Relaxed structures: P-43m Cu3TaS4(110) on F-43m GaAs(110)

1 cell of Cu3TaS4(110) on 2 of GaAs(110), with [001] along [001]; the film is strained by +3.7% and +3.7% in the plane and −2.4% along its normal. The learned potential PET-MAD placed the film on the substrate, for up to three pairs of terminations. DFT then relaxed up to 6 Å on each side of the interface, with the rest of the substrate held and the rest of the film rigid, and the same atoms of each slab alone.

The interface (24 As, 15 Cu, 24 Ga, 20 S and 5 Ta atoms), relaxed in r2SCAN+rVV10:
88
Lattice="0 5.6497 0 -7.9899 0 0 0 0 56" pbc="T T F"
As -4.003 1.229 6.539
As -0.008 1.229 6.539
Ga -6 2.421 7.208
Ga -2.005 2.421 7.208
Ga -3.996 0.015 8.692
Ga -0.001 0.015 8.692
As -5.995 4.246 8.792
As -2 4.246 8.792
As -3.996 1.387 10.758
As -0.001 1.387 10.758
Ga -5.992 2.811 10.79
Ga -1.998 2.811 10.79
Ga -3.995 0 12.771
Ga 0 0 12.771
As -5.992 4.237 12.771
As -1.998 4.237 12.771
As -3.995 1.412 14.769
As 0 1.412 14.769
Ga -5.992 2.825 14.769
Ga -1.998 2.825 14.769
Ga -3.995 0 16.766
Ga 0 0 16.766
As -5.992 4.237 16.766
As -1.998 4.237 16.766
As -3.995 1.412 18.764
As 0 1.412 18.764
Ga -5.992 2.825 18.764
Ga -1.998 2.825 18.764
Ga -3.995 0 20.761
Ga 0 0 20.761
As -5.992 4.237 20.761
As -1.998 4.237 20.761
As -3.995 1.412 22.759
As 0 1.412 22.759
Ga -5.992 2.825 22.759
Ga -1.998 2.825 22.759
Ga -3.987 5.638 24.74
As -5.992 4.228 24.762
As -1.993 4.224 24.767
Ga -0.004 5.648 24.754
As -3.976 1.437 26.735
As -0.017 1.417 26.761
Ga -6.006 2.816 26.776
Ga -1.982 2.883 26.831
Ga -3.889 5.301 28.348
Ga -0.076 5.455 28.586
As -5.972 4.17 28.809
As -1.992 4.019 29.012
Cu -6.441 2.838 30.627
S -7.898 1.094 30.719
Ta -0.269 2.499 32.555
S -2.071 3.886 32.621
S -6.382 3.866 32.658
Cu -0.207 5.32 32.667
S -4.266 1.178 34.495
S -0.281 1.176 34.451
Cu -6.298 2.461 34.501
Cu -2.248 2.517 34.474
Ta -4.263 2.533 36.358
S -6.137 3.888 36.362
S -2.388 3.873 36.36
Cu -4.266 5.354 36.363
S -4.252 1.181 38.227
Cu -6.252 2.488 38.24
Cu -2.261 2.492 38.242
S -0.257 1.179 38.255
Ta -0.268 2.533 40.12
S -6.383 3.873 40.122
S -2.142 3.888 40.124
Cu -0.272 5.354 40.125
S -4.252 1.179 42.017
S -0.257 1.181 41.989
Cu -6.256 2.492 42.003
Cu -2.257 2.488 42.002
Ta -4.263 2.533 43.882
S -6.137 3.888 43.886
S -2.388 3.873 43.884
Cu -4.266 5.354 43.887
S -4.271 1.177 45.744
Cu -6.313 2.425 45.712
S -0.316 1.195 45.787
Cu -2.28 2.548 45.788
S -6.323 3.86 47.54
Cu -0.198 5.329 47.582
Ta -0.265 2.506 47.688
S -2.063 3.905 47.658
Cu -6.111 2.248 49.048
S -7.898 1.035 49.469

The strained slab of P-43m Cu3TaS4(110) alone (15 Cu, 20 S and 5 Ta atoms), relaxed in r2SCAN+rVV10:
40
Lattice="0 5.6497 0 -7.9899 0 0 0 0 32" pbc="T T F"
S -7.942 1.056 6.643
Cu -6.154 2.302 7.002
Ta -0.261 2.51 8.444
S -2.064 3.908 8.447
Cu -0.197 5.336 8.536
S -6.317 3.865 8.565
S -0.302 1.197 10.35
Cu -2.263 2.556 10.327
S -4.264 1.187 10.377
Cu -6.307 2.455 10.402
Ta -4.258 2.544 12.238
S -6.132 3.899 12.242
S -2.384 3.884 12.24
Cu -4.262 5.365 12.243
S -4.248 1.192 14.107
S -0.253 1.19 14.136
Cu -6.248 2.499 14.12
Cu -2.257 2.503 14.122
Ta -0.263 2.544 16
S -6.379 3.884 16.002
S -2.138 3.899 16.004
Cu -0.267 5.365 16.005
S -4.248 1.19 17.897
S -0.253 1.192 17.869
Cu -6.252 2.503 17.884
Cu -2.253 2.499 17.882
Ta -4.258 2.544 19.762
S -6.132 3.899 19.766
S -2.384 3.884 19.764
Cu -4.262 5.365 19.767
S -4.266 1.188 21.625
Cu -6.308 2.436 21.592
S -0.311 1.206 21.668
Cu -2.276 2.559 21.668
S -6.319 3.871 23.42
S -2.059 3.916 23.538
Cu -0.194 5.34 23.462
Ta -0.26 2.517 23.568
Cu -6.107 2.259 24.928
S -7.894 1.046 25.349
